Relaxed structures from a DFT study of an O vacancy holding one H in amorphous In-Ga-Zn oxide (In:Ga:Zn = 1:3:6)

They can include metastable forms and reference structures, such as a clean host or a free molecule. Learned potentials proposed many of the starting structures, and made any amorphous part.

A periodic cell (Ga21HIn7O83Zn42, charge +1), relaxed in r2SCAN:
154
Lattice="12.4841 0 0 0 12.4841 0 0 0 12.4841" pbc="T T T"
O 6.893 3.017 0.036
Zn 1.12 5.169 0.14
Ga 3.6 7.49 0.061
O 0.437 10.841 0.355
Zn 11.366 3.733 0.492
Zn 6.21 4.749 0.555
O 9.672 2.796 0.803
Zn 2.247 11.451 0.801
O 2.49 6.169 1.044
O 1.611 0.81 1.146
O 11.243 0.52 1.17
O 8.119 0.27 1.306
In 10.705 6.975 1.321
O 9.058 5.66 1.399
O 0.249 8.129 1.402
H 5.807 10.174 1.435
O 4.809 1.282 1.529
Zn 6.657 1.792 1.513
O 0.636 3.799 1.517
Zn 3.874 3.046 1.686
O 4.532 7.582 1.661
Ga 9.691 1.258 1.821
O 10.218 8.855 2.131
O 5.22 4.517 2.194
Ga 0.255 0.36 2.31
Zn 1.196 6.78 2.443
Ga 5.591 8.826 2.42
Zn 3.886 5.886 2.483
O 2.794 11.177 2.626
Zn 8.838 4.282 2.678
O 7.217 8.157 2.828
Zn 4.147 12.456 2.795
O 7.585 2.626 2.987
In 12.119 9.251 3.044
Zn 7.715 11.749 2.958
O 11.84 6.48 3.136
Ga 1.175 3.268 3.172
Ga 8.863 8.887 3.324
O 3.008 3.217 3.423
O 12.19 11.374 3.373
O 5.943 11.895 3.455
O 9.734 0.823 3.629
O 0.333 1.689 3.588
O 10.488 3.737 3.617
Zn 6.22 3.881 3.812
O 2.632 6.557 3.839
O 8.797 10.612 3.918
O 4.848 9.191 4.019
Zn 1.766 11.113 4.187
O 7.747 4.972 4.327
Ga 11.498 5.107 4.253
Zn 7.261 6.79 4.274
O 1.426 9.133 4.317
Zn 11.107 2.088 4.408
Zn 3.165 8.402 4.463
Zn 10.501 11.387 4.471
Zn 8.259 1.756 4.567
O 0.727 4.422 4.627
O 8.983 7.595 4.619
O 3.922 0.72 4.764
Ga 3.677 2.554 5.038
O 11.317 9.021 5.004
Ga 5.517 12.379 5.163
O 5.403 3.121 5.383
Ga 1.865 5.782 5.358
Ga 10.437 7.564 5.669
O 7.118 0.61 5.817
O 10.691 5.662 5.859
In 5.793 9.189 5.859
O 1.4 11.608 5.926
Zn 8.807 4.803 5.971
O 6.452 7.141 6.07
Zn 0.529 8.87 6.057
O 11.335 1.719 6.25
O 8.658 2.842 6.167
O 3.294 5.197 6.341
O 0.681 6.872 6.264
O 2.431 2.416 6.399
O 3.916 8.206 6.367
O 5.053 11.091 6.389
O 10.286 11.405 6.416
Zn 2.514 0.403 6.7
Zn 6.699 2.463 6.699
Zn 4.734 6.398 6.801
Zn 12.2 11.884 6.843
Zn 0.496 2.388 6.947
O 7.566 9.665 6.859
In 8.201 11.661 7.033
Ga 9.906 2.087 7.355
Zn 12.085 5.788 7.44
O 9.963 7.942 7.412
In 7.91 7.539 7.625
O 12.319 9.874 7.641
Zn 2.696 3.975 7.69
Zn 10.342 9.796 7.671
O 8.416 5.443 7.82
O 0.717 4.109 7.884
O 0.645 0.687 8.043
Zn 3.25 8.862 7.963
O 3.895 0.517 8.054
O 9.072 0.709 8.214
Ga 4.96 11.511 8.208
O 6.695 2.702 8.559
O 5.394 6.021 8.6
O 10.493 3.215 8.663
O 6.725 11.798 8.704
Zn 5.696 4.216 8.828
O 1.77 8.066 8.813
Ga 9.511 4.721 9.088
O 4.268 10.044 9.05
O 3.775 3.465 9.229
O 11.191 5.691 9.236
Ga 0.549 9.389 9.249
O 9.418 10.457 9.338
Ga 3.732 1.612 9.532
O 7.239 8.262 9.453
Zn 6.918 1.11 9.648
Zn 7.408 10.152 9.604
Ga 0.927 0.092 9.742
Zn 10.004 12.39 9.669
In 12.37 3.912 9.792
O 1.517 10.826 9.884
Zn 2.159 6.895 10.237
In 5.752 7.145 10.367
O 5.16 1.073 10.53
O 2.194 1.188 10.511
O 11.714 12.477 10.527
O 11.926 8.724 10.586
O 1.479 5.136 10.66
Zn 3.161 10.1 10.689
O 9.021 4.382 10.842
Zn 11.287 6.807 10.814
Zn 9.943 9.337 10.939
O 8.487 1.059 10.997
Zn 3.339 4.375 10.983
O 3.909 6.273 11.092
O 12.301 2.837 11.485
O 6.993 10.896 11.503
O 2.31 8.492 11.613
O 4.952 8.702 11.626
Ga 8.544 2.849 11.757
O 6.691 6 11.78
O 9.743 7.592 11.752
Zn 8.562 6.058 12.021
O 9.858 11.02 12.036
Ga 8.314 12.008 12.087
Zn 4.277 0.991 12.183
Zn 1.455 2.158 12.247
Zn 0.558 9.017 12.242
O 3.894 11.344 12.152
Ga 11.523 11.824 12.242
O 3.3 2.999 12.338
Ga 5.443 10.32 12.275
O 11.707 5.676 12.41

A periodic cell (Ga21HIn7O83Zn42, charge +1), relaxed in HSE06:
154
Lattice="12.4841 0 0 0 12.4841 0 0 0 12.4841" pbc="T T T"
O 6.902 3.016 0.027
Zn 1.118 5.172 0.146
Ga 3.605 7.496 0.056
O 0.44 10.847 0.333
Zn 11.369 3.735 0.491
Zn 6.21 4.737 0.549
O 9.682 2.776 0.788
Zn 2.244 11.447 0.816
O 2.486 6.183 1.041
O 1.595 0.804 1.139
O 11.235 0.503 1.176
O 8.12 0.272 1.3
In 10.721 6.965 1.325
O 9.084 5.655 1.404
O 0.258 8.145 1.417
H 5.809 10.183 1.44
O 4.817 1.283 1.528
Zn 6.666 1.802 1.51
O 0.637 3.799 1.519
Zn 3.875 3.04 1.684
O 4.515 7.604 1.665
Ga 9.69 1.252 1.816
O 10.231 8.835 2.118
O 5.21 4.519 2.189
Ga 0.247 0.356 2.306
Ga 5.589 8.827 2.424
Zn 3.885 5.9 2.468
Zn 1.214 6.805 2.456
O 2.795 11.195 2.634
Zn 8.838 4.304 2.709
O 7.213 8.153 2.808
Zn 4.156 12.463 2.808
Zn 7.698 11.728 2.93
O 7.58 2.638 2.99
O 11.852 6.477 3.126
In 12.11 9.246 3.051
Ga 1.175 3.262 3.167
Ga 8.862 8.875 3.285
O 3.002 3.193 3.423
O 12.19 11.363 3.364
O 5.944 11.887 3.465
O 9.735 0.837 3.624
O 0.326 1.689 3.571
O 10.491 3.754 3.63
Zn 6.215 3.885 3.814
O 2.648 6.555 3.849
O 8.809 10.601 3.859
O 4.87 9.172 4.035
Ga 11.512 5.117 4.25
Zn 1.754 11.09 4.186
O 7.731 4.987 4.336
Zn 7.257 6.81 4.291
O 1.428 9.115 4.311
Zn 11.112 2.1 4.404
Zn 3.177 8.398 4.48
Zn 10.481 11.403 4.453
Zn 8.262 1.765 4.564
O 0.737 4.427 4.612
O 8.987 7.598 4.585
O 3.939 0.719 4.777
Ga 3.678 2.546 5.037
O 11.325 8.994 4.998
Ga 5.528 12.373 5.169
O 5.396 3.117 5.381
Ga 1.881 5.77 5.356
Ga 10.412 7.564 5.66
O 7.127 0.602 5.812
O 10.694 5.674 5.847
In 5.797 9.198 5.875
O 1.418 11.594 5.93
Zn 8.807 4.803 5.975
Zn 0.523 8.826 6.05
O 6.46 7.163 6.087
O 11.325 1.754 6.246
O 8.652 2.845 6.171
O 0.701 6.845 6.272
O 2.428 2.41 6.391
O 3.302 5.199 6.351
O 3.932 8.218 6.388
O 5.061 11.095 6.397
O 10.285 11.399 6.403
Zn 2.525 0.401 6.688
Zn 6.699 2.455 6.696
Zn 4.734 6.411 6.829
Zn 12.219 11.834 6.848
O 7.567 9.688 6.857
Zn 0.492 2.366 6.967
In 8.206 11.672 7.039
Ga 9.906 2.096 7.355
Zn 12.082 5.761 7.427
O 9.933 7.946 7.391
In 7.901 7.542 7.638
O 12.312 9.845 7.64
Zn 2.686 3.966 7.679
Zn 10.333 9.793 7.661
O 8.427 5.457 7.823
O 0.711 4.093 7.899
O 0.629 0.666 8.039
Zn 3.263 8.89 7.978
O 3.891 0.517 8.06
O 9.092 0.704 8.201
Ga 4.967 11.524 8.212
O 6.675 2.697 8.553
O 5.398 6.016 8.62
O 10.487 3.224 8.661
O 6.728 11.807 8.703
Zn 5.669 4.203 8.843
O 1.787 8.078 8.817
Ga 9.508 4.722 9.091
O 4.27 10.073 9.065
O 3.759 3.457 9.23
O 11.188 5.69 9.236
Ga 0.548 9.379 9.248
O 9.418 10.452 9.339
O 7.21 8.265 9.438
Ga 3.72 1.609 9.533
Zn 7.411 10.155 9.601
Ga 0.914 0.089 9.738
Zn 6.899 1.117 9.656
Zn 9.997 12.385 9.674
In 12.366 3.934 9.797
O 1.499 10.826 9.871
Zn 2.174 6.907 10.242
In 5.762 7.134 10.381
O 11.71 0.005 10.532
O 5.142 1.08 10.535
O 2.182 1.181 10.5
O 11.935 8.718 10.588
O 1.471 5.153 10.659
Zn 3.144 10.125 10.689
O 9.011 4.379 10.837
Zn 11.283 6.808 10.816
O 8.477 1.057 10.997
Zn 3.316 4.376 10.977
Zn 9.956 9.34 10.95
O 3.915 6.272 11.099
O 12.307 2.86 11.476
O 6.993 10.893 11.511
O 2.322 8.503 11.615
O 4.97 8.687 11.633
Ga 8.552 2.846 11.755
O 6.696 6.011 11.797
O 9.745 7.593 11.752
Zn 8.567 6.06 12.037
O 9.858 11.031 12.029
Ga 8.311 12.009 12.085
Zn 4.269 0.987 12.189
Zn 1.451 2.151 12.239
Zn 0.567 9.017 12.248
O 3.898 11.332 12.159
Ga 11.524 11.827 12.24
O 3.289 3.002 12.337
Ga 5.443 10.307 12.268
O 11.708 5.684 12.414

A periodic cell (Ga21HIn7O83Zn42, net moment 1 μB), relaxed in r2SCAN:
154
Lattice="12.4841 0 0 0 12.4841 0 0 0 12.4841" pbc="T T T"
O 6.891 2.951 0.077
Zn 1.127 5.199 0.142
Ga 3.63 7.526 0.067
O 0.399 10.831 0.369
Zn 11.358 3.72 0.509
Zn 6.201 4.683 0.534
O 9.666 2.763 0.83
Zn 2.223 11.484 0.756
O 2.519 6.195 1.038
O 1.551 0.831 1.093
O 11.189 0.484 1.19
O 8.074 0.194 1.317
In 10.73 6.997 1.308
O 9.055 5.703 1.424
O 0.322 8.142 1.382
O 4.752 1.265 1.484
O 0.636 3.832 1.509
H 5.478 10.593 1.462
Zn 6.627 1.696 1.572
O 4.659 7.486 1.631
Zn 3.86 3.023 1.659
Ga 9.614 1.196 1.847
O 10.334 8.932 2.03
O 7.382 9.283 2.106
O 5.222 4.458 2.18
Ga 0.233 0.389 2.297
Zn 1.234 6.81 2.446
Zn 3.909 5.846 2.475
Ga 5.915 8.333 2.605
O 2.715 11.233 2.616
Zn 8.851 4.269 2.667
Zn 7.393 11.246 2.677
Zn 4.145 12.412 2.772
O 7.609 2.606 2.979
In 12.179 9.31 2.995
O 11.865 6.518 3.104
Ga 8.928 9.078 3.141
Ga 1.177 3.294 3.159
O 3.009 3.238 3.415
O 12.202 11.413 3.393
O 5.963 12.168 3.441
O 0.351 1.713 3.578
O 10.537 3.79 3.559
O 9.796 0.893 3.66
Zn 6.247 3.859 3.793
O 2.674 6.584 3.829
O 8.787 10.731 3.915
O 4.991 9.158 3.96
Ga 11.515 5.158 4.223
Zn 1.736 11.148 4.206
O 7.776 4.946 4.349
Zn 7.15 6.722 4.317
O 8.821 7.684 4.326
O 1.454 9.141 4.315
Zn 11.122 2.164 4.397
Zn 3.231 8.459 4.389
Zn 10.454 11.523 4.425
Zn 8.219 1.652 4.548
O 0.74 4.464 4.606
O 3.869 0.731 4.823
O 11.285 8.965 4.912
Ga 3.671 2.58 5.035
Ga 5.511 12.439 5.171
Ga 1.895 5.805 5.342
O 5.408 3.115 5.369
Ga 10.232 7.607 5.496
O 10.62 5.738 5.773
O 7.102 0.629 5.874
In 5.816 9.197 5.869
Zn 8.811 4.768 5.995
Zn 0.463 8.803 6.003
O 1.411 11.596 5.962
O 6.472 7.136 6.136
O 11.337 1.763 6.231
O 8.666 2.818 6.151
O 3.313 5.214 6.34
O 0.696 6.85 6.261
O 3.928 8.22 6.32
O 5.044 11.102 6.348
O 2.42 2.45 6.402
O 10.292 11.407 6.396
Zn 2.552 0.424 6.63
Zn 6.715 2.489 6.704
Zn 4.732 6.42 6.827
Zn 12.195 11.853 6.844
O 7.544 9.671 6.915
Zn 0.494 2.38 6.968
In 8.206 11.662 7.034
Ga 9.912 2.075 7.347
O 9.855 7.947 7.264
Zn 12.019 5.822 7.396
Zn 10.301 9.774 7.622
O 12.277 9.818 7.6
Zn 2.664 4.01 7.686
In 7.861 7.506 7.719
O 8.412 5.417 7.844
O 0.687 4.137 7.865
Zn 3.216 8.876 7.9
O 3.888 0.531 8.037
O 0.579 0.686 8.042
O 9.086 0.701 8.217
Ga 4.952 11.52 8.175
O 6.709 2.745 8.565
O 5.449 6.08 8.621
O 10.49 3.207 8.663
O 6.707 11.827 8.686
Zn 5.706 4.259 8.843
O 1.768 8.072 8.791
O 4.262 10.036 8.987
Ga 9.492 4.685 9.117
O 3.773 3.51 9.206
O 11.157 5.705 9.212
Ga 0.53 9.386 9.214
O 9.404 10.439 9.304
Ga 3.718 1.649 9.499
O 7.275 8.282 9.539
Zn 6.909 1.13 9.642
Zn 7.368 10.191 9.632
Ga 0.907 0.093 9.73
Zn 9.993 12.368 9.685
In 12.364 3.941 9.779
O 1.497 10.824 9.841
Zn 2.164 6.928 10.24
In 5.756 7.195 10.428
O 2.162 1.237 10.453
O 5.148 1.153 10.506
O 11.708 12.476 10.543
O 11.917 8.72 10.562
Zn 3.175 10.102 10.641
O 1.47 5.168 10.651
Zn 11.286 6.807 10.805
O 9.018 4.354 10.874
Zn 9.909 9.326 10.919
O 8.476 1.048 10.99
Zn 3.336 4.408 10.973
O 3.915 6.302 11.085
O 12.278 2.866 11.471
O 6.903 10.944 11.465
O 2.316 8.498 11.596
O 9.736 7.581 11.737
O 4.938 8.768 11.663
Ga 8.538 2.812 11.788
O 6.687 5.959 11.777
Zn 8.558 6.046 12.038
O 9.819 11.021 11.983
O 3.787 11.396 12.032
Zn 4.255 0.945 12.14
Ga 8.255 11.989 12.08
Zn 1.444 2.18 12.202
Zn 0.563 9.03 12.209
O 3.265 3.038 12.317
Ga 11.484 11.812 12.252
O 11.704 5.68 12.402
Ga 5.389 10.392 12.412

A periodic cell (Ga21HIn7O83Zn42, net moment 1 μB), relaxed in HSE06:
154
Lattice="12.4841 0 0 0 12.4841 0 0 0 12.4841" pbc="T T T"
O 6.901 2.962 0.069
Zn 1.127 5.201 0.147
Ga 3.632 7.528 0.056
O 0.404 10.837 0.344
Zn 11.364 3.724 0.507
Zn 6.206 4.685 0.536
O 9.678 2.744 0.811
Zn 2.22 11.477 0.769
O 2.518 6.208 1.036
O 1.54 0.825 1.085
O 11.189 0.469 1.195
O 8.08 0.203 1.308
In 10.739 6.984 1.314
O 9.074 5.697 1.428
O 0.328 8.161 1.401
O 4.767 1.269 1.484
O 0.638 3.832 1.512
H 5.444 10.524 1.457
Zn 6.641 1.713 1.561
O 4.645 7.521 1.626
Zn 3.864 3.022 1.655
Ga 9.623 1.193 1.838
O 10.337 8.903 2.032
O 7.379 9.292 2.098
O 5.213 4.468 2.178
Ga 0.234 0.38 2.293
Zn 3.918 5.875 2.464
Zn 1.249 6.831 2.454
Ga 5.883 8.398 2.586
O 2.711 11.259 2.624
Zn 8.85 4.29 2.7
Zn 7.414 11.259 2.671
Zn 4.155 12.42 2.778
O 7.599 2.622 2.983
In 12.165 9.301 3.007
O 11.875 6.514 3.096
Ga 8.922 9.069 3.123
Ga 1.179 3.285 3.153
O 3.005 3.212 3.413
O 12.205 11.401 3.384
O 5.963 12.134 3.445
O 0.347 1.71 3.562
O 10.54 3.803 3.567
O 9.795 0.905 3.651
Zn 6.239 3.869 3.798
O 2.685 6.583 3.839
O 8.815 10.725 3.878
O 4.993 9.162 3.986
Ga 11.528 5.163 4.221
Zn 1.722 11.124 4.207
Zn 7.14 6.733 4.33
O 8.811 7.691 4.317
O 1.45 9.126 4.314
Zn 11.129 2.169 4.386
O 7.765 4.957 4.362
Zn 3.234 8.45 4.421
Zn 10.452 11.533 4.424
Zn 8.227 1.669 4.544
O 0.748 4.466 4.591
O 3.894 0.73 4.832
O 11.287 8.94 4.91
Ga 3.675 2.573 5.03
Ga 5.527 12.425 5.168
Ga 1.906 5.792 5.338
O 5.402 3.118 5.369
Ga 10.212 7.604 5.487
O 10.623 5.745 5.763
O 7.113 0.621 5.864
In 5.822 9.203 5.882
Zn 8.813 4.768 6.001
Zn 0.453 8.763 5.999
O 1.434 11.586 5.969
O 11.329 1.809 6.224
O 8.66 2.82 6.157
O 6.475 7.157 6.154
O 3.316 5.217 6.348
O 0.707 6.822 6.265
O 3.943 8.232 6.343
O 2.42 2.442 6.389
O 5.056 11.106 6.357
O 10.296 11.404 6.394
Zn 2.584 0.418 6.604
Zn 6.715 2.478 6.699
Zn 4.732 6.43 6.849
O 7.547 9.7 6.906
Zn 12.22 11.803 6.858
Zn 0.496 2.354 6.982
In 8.212 11.675 7.039
O 9.831 7.951 7.247
Ga 9.915 2.085 7.347
Zn 12.019 5.791 7.386
Zn 10.292 9.771 7.614
O 12.272 9.792 7.603
Zn 2.656 3.999 7.672
In 7.86 7.507 7.721
O 8.424 5.431 7.849
O 0.683 4.117 7.879
Zn 3.226 8.907 7.914
O 3.889 0.532 8.043
O 0.549 0.669 8.046
O 9.107 0.697 8.205
Ga 4.962 11.534 8.178
O 6.687 2.737 8.556
O 5.439 6.065 8.638
O 10.483 3.216 8.664
O 6.712 11.835 8.688
O 1.783 8.081 8.791
Zn 5.673 4.239 8.854
O 4.26 10.068 8.997
Ga 9.491 4.689 9.121
O 3.753 3.498 9.206
O 11.158 5.702 9.215
Ga 0.53 9.373 9.214
O 9.404 10.432 9.308
Ga 3.705 1.642 9.503
O 7.243 8.281 9.513
Zn 7.37 10.19 9.629
Ga 0.893 0.089 9.727
Zn 6.89 1.137 9.651
Zn 9.99 12.361 9.685
In 12.362 3.957 9.782
O 1.48 10.822 9.829
Zn 2.177 6.937 10.241
O 2.152 1.224 10.444
In 5.762 7.179 10.43
O 11.702 0.002 10.549
O 5.131 1.161 10.513
O 11.927 8.712 10.565
Zn 3.158 10.122 10.64
O 1.461 5.184 10.65
Zn 11.283 6.805 10.809
O 9.007 4.355 10.869
Zn 9.924 9.33 10.932
O 8.463 1.05 10.991
Zn 3.312 4.407 10.964
O 3.918 6.297 11.089
O 12.286 2.888 11.462
O 6.905 10.939 11.474
O 2.322 8.504 11.597
O 4.943 8.75 11.643
O 9.738 7.581 11.736
Ga 8.545 2.812 11.785
O 6.689 5.981 11.798
O 9.82 11.033 11.98
O 3.792 11.387 12.043
Zn 4.25 0.936 12.148
Zn 8.562 6.052 12.051
Ga 8.254 11.992 12.077
Zn 1.441 2.172 12.194
Zn 0.569 9.028 12.219
Ga 11.486 11.816 12.249
O 3.254 3.042 12.317
O 11.707 5.691 12.411
Ga 5.387 10.368 12.394

A periodic cell (Ga21HIn7O83Zn42, charge -1), relaxed in r2SCAN:
154
Lattice="12.4841 0 0 0 12.4841 0 0 0 12.4841" pbc="T T T"
O 6.887 2.934 0.091
Zn 1.136 5.183 0.143
Ga 3.614 7.553 0.08
O 0.397 10.827 0.365
Zn 11.347 3.726 0.521
Zn 6.21 4.67 0.541
Zn 2.219 11.491 0.744
O 9.671 2.74 0.827
O 2.519 6.176 1.036
O 1.52 0.828 1.073
O 11.174 0.463 1.202
O 8.063 0.186 1.317
In 10.743 6.99 1.317
O 9.1 5.664 1.412
O 0.315 8.144 1.387
H 5.518 10.761 1.435
O 4.73 1.278 1.478
O 0.63 3.82 1.514
Zn 6.615 1.676 1.606
Zn 3.853 3.045 1.653
O 4.541 7.645 1.667
Ga 9.597 1.18 1.851
O 10.312 8.912 2.047
O 7.322 9.276 2.088
O 5.207 4.467 2.173
Ga 0.227 0.377 2.301
Zn 1.255 6.813 2.441
Zn 3.968 5.929 2.473
O 2.689 11.284 2.615
Zn 8.855 4.284 2.711
Ga 5.943 8.174 2.747
Zn 7.3 11.176 2.661
Zn 4.159 12.408 2.775
O 7.605 2.624 2.983
In 12.155 9.291 3.015
O 11.884 6.521 3.114
Ga 8.86 9.04 3.119
Ga 1.176 3.288 3.165
O 3.006 3.207 3.416
O 12.181 11.403 3.395
O 6.001 12.292 3.426
O 0.348 1.704 3.581
O 10.564 3.792 3.554
O 9.783 0.889 3.667
Zn 6.25 3.904 3.795
O 2.687 6.611 3.829
O 4.983 9.313 3.929
O 8.742 10.703 3.906
Ga 11.533 5.16 4.236
Zn 7.079 6.691 4.214
Zn 1.716 11.147 4.205
O 8.822 7.646 4.32
Zn 3.267 8.517 4.325
O 1.456 9.146 4.308
Zn 11.115 2.156 4.395
O 7.803 4.94 4.383
Zn 10.408 11.495 4.404
Zn 8.2 1.655 4.546
O 0.762 4.471 4.609
O 3.874 0.721 4.853
O 11.294 8.956 4.938
Ga 3.679 2.577 5.036
Ga 5.524 12.43 5.168
Ga 1.925 5.824 5.335
O 5.415 3.118 5.362
Ga 10.214 7.603 5.489
O 10.639 5.732 5.788
In 5.848 9.169 5.804
O 7.106 0.63 5.888
Zn 8.805 4.783 6.023
Zn 0.479 8.791 6.004
O 1.406 11.61 5.961
O 11.342 1.768 6.23
O 8.673 2.817 6.16
O 6.506 7.118 6.158
O 3.332 5.212 6.339
O 0.72 6.846 6.274
O 3.947 8.206 6.284
O 5.076 11.089 6.342
O 2.43 2.448 6.407
O 10.291 11.4 6.384
Zn 2.58 0.416 6.611
Zn 6.722 2.496 6.7
Zn 4.769 6.415 6.807
Zn 12.188 11.856 6.835
O 7.544 9.668 6.918
Zn 0.506 2.369 6.968
In 8.207 11.653 7.033
Ga 9.917 2.072 7.349
O 9.867 7.938 7.269
Zn 12.022 5.817 7.39
Zn 10.312 9.768 7.607
O 12.289 9.819 7.6
Zn 2.669 4.018 7.681
In 7.868 7.512 7.718
O 0.691 4.131 7.863
O 8.416 5.412 7.872
Zn 3.242 8.851 7.866
O 3.889 0.514 8.044
O 0.555 0.684 8.051
O 9.096 0.691 8.216
Ga 4.962 11.503 8.161
O 6.7 2.739 8.565
O 5.421 6.071 8.642
O 10.494 3.197 8.673
O 6.71 11.824 8.689
Zn 5.706 4.257 8.845
O 1.79 8.079 8.786
O 4.26 10.024 8.97
Ga 9.499 4.677 9.133
O 3.769 3.504 9.206
O 11.164 5.698 9.217
Ga 0.546 9.385 9.21
O 9.412 10.43 9.295
Ga 3.715 1.644 9.498
Zn 6.905 1.122 9.645
O 7.288 8.272 9.552
Zn 7.372 10.183 9.629
Ga 0.903 0.09 9.731
Zn 9.992 12.358 9.69
In 12.374 3.937 9.777
O 1.501 10.826 9.847
Zn 2.173 6.932 10.238
O 2.155 1.241 10.447
In 5.758 7.197 10.439
O 5.145 1.16 10.51
O 1.475 5.172 10.642
O 11.923 8.715 10.553
Zn 3.192 10.093 10.632
O 11.706 12.478 10.551
Zn 11.297 6.802 10.808
O 9.012 4.342 10.885
Zn 9.909 9.316 10.91
O 8.473 1.04 10.989
Zn 3.343 4.42 10.97
O 3.917 6.315 11.102
O 6.908 10.939 11.449
O 12.272 2.877 11.475
O 2.304 8.5 11.587
O 4.932 8.792 11.644
O 9.743 7.574 11.735
Ga 8.534 2.798 11.801
O 6.689 5.967 11.8
Zn 8.563 6.041 12.049
O 9.819 11.015 11.974
O 3.779 11.392 12.025
Zn 4.26 0.928 12.142
Ga 8.251 11.981 12.087
Zn 1.439 2.188 12.2
Zn 0.556 9.027 12.211
O 3.249 3.054 12.313
Ga 11.48 11.808 12.256
O 11.718 5.681 12.404
Ga 5.402 10.392 12.424

A periodic cell (Ga21HIn7O83Zn42, charge -1), relaxed in HSE06:
154
Lattice="12.4841 0 0 0 12.4841 0 0 0 12.4841" pbc="T T T"
O 6.899 2.943 0.083
Zn 1.138 5.182 0.148
Ga 3.618 7.556 0.075
O 0.398 10.828 0.345
Zn 11.353 3.728 0.519
Zn 6.215 4.67 0.542
O 9.684 2.72 0.809
Zn 2.214 11.483 0.756
O 2.519 6.188 1.035
O 1.505 0.819 1.058
O 11.174 0.447 1.208
O 8.068 0.193 1.304
In 10.751 6.976 1.324
O 9.115 5.658 1.416
O 0.319 8.16 1.405
H 5.517 10.746 1.429
O 4.742 1.283 1.474
O 0.628 3.822 1.52
Zn 6.628 1.688 1.592
Zn 3.856 3.045 1.646
O 4.522 7.678 1.667
Ga 9.603 1.175 1.842
O 10.314 8.883 2.047
O 7.312 9.274 2.082
O 5.199 4.475 2.17
Ga 0.229 0.368 2.296
Zn 1.268 6.83 2.447
Zn 3.977 5.954 2.466
O 2.679 11.319 2.625
Zn 8.855 4.302 2.74
Ga 5.927 8.191 2.749
Zn 7.312 11.179 2.65
Zn 4.168 12.415 2.777
O 7.596 2.635 2.985
In 12.142 9.283 3.022
O 11.892 6.514 3.107
Ga 8.852 9.028 3.097
Ga 1.178 3.28 3.16
O 3.002 3.183 3.413
O 12.183 11.39 3.385
O 6.001 12.27 3.431
O 0.345 1.699 3.564
O 10.566 3.803 3.564
O 9.781 0.899 3.657
Zn 6.242 3.905 3.797
O 2.694 6.609 3.838
O 8.764 10.694 3.863
O 4.984 9.317 3.953
Ga 11.545 5.163 4.233
Zn 7.072 6.699 4.228
Zn 1.699 11.126 4.208
O 8.817 7.65 4.309
O 1.452 9.134 4.307
Zn 11.121 2.157 4.383
O 7.79 4.945 4.393
Zn 3.271 8.508 4.35
Zn 10.402 11.502 4.4
Zn 8.206 1.667 4.542
O 0.77 4.472 4.595
O 3.897 0.721 4.864
O 11.297 8.931 4.932
Ga 3.682 2.571 5.031
Ga 5.538 12.417 5.168
Ga 1.934 5.813 5.333
O 5.408 3.119 5.364
Ga 10.199 7.599 5.48
O 10.642 5.738 5.777
In 5.85 9.175 5.818
O 7.117 0.622 5.88
Zn 8.808 4.78 6.026
Zn 0.47 8.754 5.998
O 1.425 11.606 5.968
O 11.335 1.812 6.222
O 8.666 2.817 6.165
O 6.505 7.14 6.179
O 3.333 5.215 6.347
O 0.73 6.82 6.278
O 3.957 8.219 6.308
O 2.429 2.439 6.396
O 5.084 11.094 6.352
O 10.291 11.396 6.379
Zn 2.614 0.411 6.586
Zn 6.721 2.484 6.697
Zn 4.764 6.429 6.832
Zn 12.209 11.813 6.848
O 7.545 9.695 6.91
Zn 0.507 2.344 6.983
In 8.212 11.666 7.038
O 9.842 7.942 7.25
Ga 9.921 2.081 7.348
Zn 12.022 5.786 7.379
Zn 10.304 9.764 7.6
O 12.284 9.795 7.601
Zn 2.661 4.007 7.668
In 7.866 7.513 7.721
O 0.687 4.112 7.877
O 8.427 5.425 7.874
Zn 3.253 8.884 7.881
O 3.889 0.516 8.052
O 0.517 0.67 8.059
O 9.119 0.687 8.203
Ga 4.972 11.518 8.164
O 6.678 2.733 8.558
O 10.488 3.207 8.671
O 5.413 6.062 8.66
O 6.715 11.834 8.69
O 1.805 8.09 8.788
Zn 5.675 4.242 8.856
O 4.261 10.056 8.982
Ga 9.498 4.68 9.134
O 3.75 3.496 9.206
O 11.163 5.695 9.219
Ga 0.546 9.375 9.21
O 9.414 10.424 9.298
Ga 3.704 1.64 9.502
O 7.26 8.271 9.529
Zn 7.376 10.182 9.623
Ga 0.89 0.086 9.73
Zn 6.888 1.131 9.653
Zn 9.992 12.353 9.689
In 12.37 3.956 9.779
O 1.485 10.825 9.836
Zn 2.187 6.944 10.242
O 2.146 1.229 10.438
In 5.764 7.186 10.445
O 5.129 1.169 10.517
O 11.702 0.003 10.56
O 1.465 5.191 10.641
O 11.934 8.707 10.555
Zn 3.178 10.111 10.633
Zn 11.294 6.801 10.812
O 9.003 4.343 10.878
Zn 9.924 9.321 10.922
O 8.463 1.043 10.988
Zn 3.319 4.424 10.961
O 3.921 6.315 11.107
O 12.281 2.9 11.465
O 6.915 10.935 11.45
O 2.313 8.508 11.59
O 4.943 8.777 11.639
O 9.745 7.574 11.731
Ga 8.542 2.799 11.798
O 6.691 5.985 11.818
O 9.82 11.026 11.97
O 3.784 11.379 12.038
Zn 4.258 0.906 12.149
Zn 8.567 6.047 12.06
Ga 8.251 11.984 12.079
Zn 1.437 2.181 12.189
Zn 0.562 9.023 12.219
O 3.231 3.069 12.314
Ga 11.483 11.811 12.256
O 11.721 5.692 12.412
Ga 5.409 10.374 12.414
